Relaxed structures: BeAg2SnTe4

Films of BeAg2SnTe4 with (100) faces were cut to different thicknesses. Each has the bulk's composition, and bare surfaces. Indices refer to the conventional cell of the ordered crystal (I-42m). The in-plane lattice was held at the bulk's, and all atoms relaxed.

The (100) surface of BeAg2SnTe4 (I-42m), 6.1 Å film, relaxed in r2SCAN:
16
Lattice="13.1028 0 0 0 6.087 0 0 0 18.7344" pbc="T T F"
Te 7.404 1.136 6.384
Te 5.699 4.951 6.384
Sn 0 3.044 7.709
Be 6.551 3.044 7.802
Ag 9.173 0.361 8.278
Ag 3.93 5.726 8.278
Te 11.585 1.155 9.27
Te 1.518 4.932 9.27
Te 5.033 1.888 9.464
Te 8.07 4.199 9.464
Ag 2.622 2.683 10.457
Ag 10.481 3.404 10.457
Be 0 0 10.932
Sn 6.551 0 11.025
Te 0.852 1.907 12.351
Te 12.25 4.18 12.351

The (100) surface of BeAg2SnTe4 (I-42m), 6.1 Å film, relaxed in PBEsol:
16
Lattice="12.7941 0 0 0 6.0604 0 0 0 18.7344" pbc="T T F"
Te 7.294 1.079 6.467
Te 5.5 4.981 6.467
Be 6.397 3.03 7.721
Sn 0 3.03 8.028
Ag 8.718 0.35 8.614
Ag 4.076 5.711 8.614
Te 11.257 0.902 9.323
Te 1.537 5.159 9.323
Te 4.86 2.129 9.411
Te 7.934 3.932 9.411
Ag 2.321 2.68 10.12
Ag 10.473 3.38 10.12
Sn 6.397 0 10.707
Be 0 0 11.013
Te 0.897 1.951 12.267
Te 11.897 4.109 12.267

The (100) surface of BeAg2SnTe4 (I-42m), 9.1 Å film, relaxed in r2SCAN:
24
Lattice="13.1028 0 0 0 6.087 0 0 0 21.7644" pbc="T T F"
Te 7.36 1.192 6.355
Te 5.743 4.895 6.355
Sn 0 3.044 7.654
Be 6.551 3.044 7.886
Ag 9.279 0.541 8.161
Ag 3.824 5.546 8.161
Te 4.923 1.734 9.321
Te 8.179 4.353 9.321
Te 11.641 1.324 9.363
Te 1.462 4.763 9.363
Be 0 0 10.882
Sn 6.551 0 10.882
Ag 3.012 3.044 10.882
Ag 10.091 3.044 10.882
Te 1.462 1.324 12.401
Te 8.179 1.734 12.443
Te 4.923 4.353 12.443
Te 11.641 4.763 12.401
Ag 3.824 0.541 13.604
Ag 9.279 5.546 13.604
Be 6.551 3.044 13.878
Sn 0 3.044 14.111
Te 5.743 1.192 15.41
Te 7.36 4.895 15.41

The (100) surface of BeAg2SnTe4 (I-42m), 9.1 Å film, relaxed in PBEsol:
24
Lattice="12.7941 0 0 0 6.0604 0 0 0 21.7644" pbc="T T F"
Te 7.197 1.191 6.402
Te 5.597 4.869 6.402
Sn 0 3.03 7.666
Be 6.397 3.03 7.918
Ag 9.056 0.525 8.2
Ag 3.738 5.535 8.2
Te 4.776 1.742 9.32
Te 8.018 4.318 9.32
Te 11.359 1.313 9.384
Te 1.435 4.748 9.384
Be 0 0 10.882
Sn 6.397 0 10.882
Ag 2.924 3.03 10.882
Ag 9.87 3.03 10.882
Te 1.435 1.313 12.381
Te 8.018 1.742 12.444
Te 4.776 4.318 12.444
Te 11.359 4.748 12.381
Ag 3.738 0.525 13.565
Ag 9.056 5.535 13.565
Be 6.397 3.03 13.847
Sn 0 3.03 14.098
Te 5.597 1.191 15.362
Te 7.197 4.869 15.362

The (100) surface of BeAg2SnTe4 (I-42m), 12.1 Å film, relaxed in r2SCAN:
32
Lattice="13.1028 0 0 0 6.087 0 0 0 24.7944" pbc="T T F"
Te 7.387 1.17 6.356
Te 5.716 4.917 6.356
Sn 0 3.044 7.709
Be 6.551 3.044 7.845
Ag 9.286 0.486 8.161
Ag 3.816 5.601 8.161
Te 4.925 1.795 9.306
Te 8.178 4.292 9.306
Te 11.629 1.263 9.361
Te 1.473 4.824 9.361
Sn 6.551 0 10.806
Ag 9.932 2.833 10.897
Ag 3.171 3.254 10.897
Be 0 0 10.964
Te 1.525 1.465 12.234
Te 11.577 4.622 12.234
Te 8.077 1.579 12.56
Te 5.026 4.508 12.56
Be 6.551 3.044 13.831
Ag 3.38 0.21 13.897
Ag 9.723 5.877 13.897
Sn 0 3.044 13.988
Te 5.078 1.78 15.434
Te 8.025 4.307 15.434
Te 11.476 1.249 15.488
Te 1.626 4.838 15.488
Ag 2.735 2.557 16.634
Ag 10.368 3.53 16.634
Be 0 0 16.949
Sn 6.551 0 17.085
Te 0.835 1.873 18.438
Te 12.267 4.214 18.438

The (100) surface of BeAg2SnTe4 (I-42m), 12.1 Å film, relaxed in PBEsol:
32
Lattice="12.7941 0 0 0 6.0604 0 0 0 24.7944" pbc="T T F"
Te 7.241 1.158 6.406
Te 5.553 4.902 6.406
Sn 0 3.03 7.772
Be 6.397 3.03 7.846
Ag 9.08 0.465 8.21
Ag 3.714 5.595 8.21
Te 4.771 1.82 9.277
Te 8.023 4.24 9.277
Te 11.356 1.241 9.425
Te 1.438 4.82 9.425
Sn 6.397 0 10.757
Ag 9.711 2.842 10.902
Ag 3.083 3.219 10.902
Be 0 0 11.029
Te 1.515 1.458 12.261
Te 11.28 4.602 12.261
Te 7.912 1.572 12.533
Te 4.883 4.488 12.533
Be 6.397 3.03 13.765
Ag 3.314 0.189 13.892
Ag 9.481 5.872 13.892
Sn 0 3.03 14.038
Te 4.959 1.79 15.37
Te 7.835 4.271 15.37
Te 11.168 1.21 15.517
Te 1.626 4.85 15.517
Ag 2.683 2.565 16.584
Ag 10.111 3.495 16.584
Be 0 0 16.948
Sn 6.397 0 17.022
Te 0.844 1.872 18.389
Te 11.95 4.188 18.389

The (100) surface of BeAg2SnTe4 (I-42m), 15.1 Å film, relaxed in r2SCAN:
40
Lattice="13.1028 0 0 0 6.087 0 0 0 27.8243" pbc="T T F"
Te 7.372 1.183 6.342
Te 5.731 4.904 6.342
Sn 0 3.044 7.679
Be 6.551 3.044 7.858
Ag 9.268 0.509 8.153
Ag 3.835 5.578 8.153
Te 11.626 1.275 9.337
Te 4.939 1.759 9.32
Te 8.163 4.328 9.32
Te 1.477 4.812 9.337
Be 0 0 10.917
Sn 6.551 0 10.878
Ag 9.955 2.872 10.866
Ag 3.148 3.215 10.866
Te 1.531 1.413 12.226
Te 11.571 4.674 12.226
Te 8.103 1.649 12.552
Te 4.999 4.438 12.552
Ag 3.227 0 13.912
Ag 9.876 0 13.912
Sn 0 3.044 13.912
Be 6.551 3.044 13.912
Te 4.999 1.649 15.272
Te 8.103 4.438 15.272
Te 11.571 1.413 15.598
Te 1.531 4.674 15.598
Be 0 0 16.908
Sn 6.551 0 16.947
Ag 3.148 2.872 16.958
Ag 9.955 3.215 16.958
Te 1.477 1.275 18.487
Te 8.163 1.759 18.505
Te 4.939 4.328 18.505
Te 11.626 4.812 18.487
Ag 3.835 0.509 19.671
Ag 9.268 5.578 19.671
Be 6.551 3.044 19.967
Sn 0 3.044 20.146
Te 5.731 1.183 21.482
Te 7.372 4.904 21.482

The (100) surface of BeAg2SnTe4 (I-42m), 15.1 Å film, relaxed in PBEsol:
40
Lattice="12.7941 0 0 0 6.0604 0 0 0 27.8243" pbc="T T F"
Te 7.222 1.173 6.399
Te 5.572 4.887 6.399
Sn 0 3.03 7.73
Be 6.397 3.03 7.873
Ag 9.057 0.486 8.207
Ag 3.737 5.574 8.207
Te 4.793 1.779 9.309
Te 8.001 4.282 9.309
Te 11.347 1.262 9.395
Te 1.447 4.799 9.395
Sn 6.397 0 10.866
Ag 9.723 2.87 10.883
Ag 3.071 3.191 10.883
Be 0 0 10.959
Te 1.53 1.395 12.234
Te 11.264 4.666 12.234
Te 7.934 1.655 12.562
Te 4.86 4.405 12.562
Ag 3.168 0 13.912
Ag 9.627 0 13.912
Sn 0 3.03 13.912
Be 6.397 3.03 13.912
Te 4.86 1.655 15.262
Te 7.934 4.405 15.262
Te 11.264 1.395 15.591
Te 1.53 4.666 15.591
Be 0 0 16.865
Ag 3.071 2.87 16.941
Ag 9.723 3.191 16.941
Sn 6.397 0 16.958
Te 1.447 1.262 18.429
Te 11.347 4.799 18.429
Te 8.001 1.779 18.515
Te 4.793 4.282 18.515
Ag 3.737 0.486 19.618
Ag 9.057 5.574 19.618
Be 6.397 3.03 19.952
Sn 0 3.03 20.095
Te 5.572 1.173 21.426
Te 7.222 4.887 21.426
